Relaxed structures from a DFT study of cleavage through a sheet of W on Al sites in the (111) plane of Al (Fm-3m); 3.63 W per nm² or 1 per 4 primitive cells of the plane, neutral cell, cut between atomic planes 2.30 Å apart

They can include metastable forms, forms that only their symmetry keeps from distorting, and reference structures, such as a clean host or a free molecule. Many lattices were held, and may come from another functional. Learned potentials proposed many of the starting structures, and made any amorphous part.

A slab (27 Al and 1 W atoms), relaxed in r2SCAN with the first 4 atoms held:
28
Lattice="5.6401 0 0 2.82 4.8844 0 0 0 26.3" pbc="T T F"
Al 1.408 0.812 13.158
Al 4.228 0.812 13.158
Al 2.818 3.254 13.158
Al 5.638 3.254 13.158
Al 1.408 0.812 6.202
Al 4.228 0.814 6.204
Al 2.82 3.252 6.204
Al 5.635 3.252 6.204
Al 2.818 1.626 8.527
Al 5.637 1.626 8.527
Al 4.228 4.067 8.527
Al 7.048 4.068 8.531
Al 0.003 0 10.835
Al 2.812 0 10.835
Al 1.408 2.434 10.835
Al 4.228 2.44 10.831
Al 2.808 1.62 15.457
Al 5.647 1.62 15.457
Al 4.228 4.079 15.457
Al 7.048 4.068 15.464
Al 4.228 2.44 17.692
Al 0.004 0.001 17.773
Al 2.811 0.001 17.773
Al 1.408 2.432 17.773
W 1.408 0.812 19.865
Al 4.228 0.823 20.128
Al 2.827 3.248 20.128
Al 5.628 3.248 20.128

A periodic cell of the crystal with a sheet of the guest (Al27W), relaxed in r2SCAN with its height free:
{"group": "R-3m", "cell": {"a": 5.64, "c": 48.052}, "sites": [["Al", "6c", 0, 0, 0.1424], ["Al", "6c", 0, 0, 0.2849], ["Al", "6c", 0, 0, 0.4287], ["Al", "9e", 0, 0.5, 0], ["Al", "18h", 0.0007, 0.5003, 0.8572], ["Al", "18h", 0.0016, 0.5008, 0.5718], ["Al", "18h", 0.0017, 0.5008, 0.7134], ["W", "3a", 0, 0, 0]]}
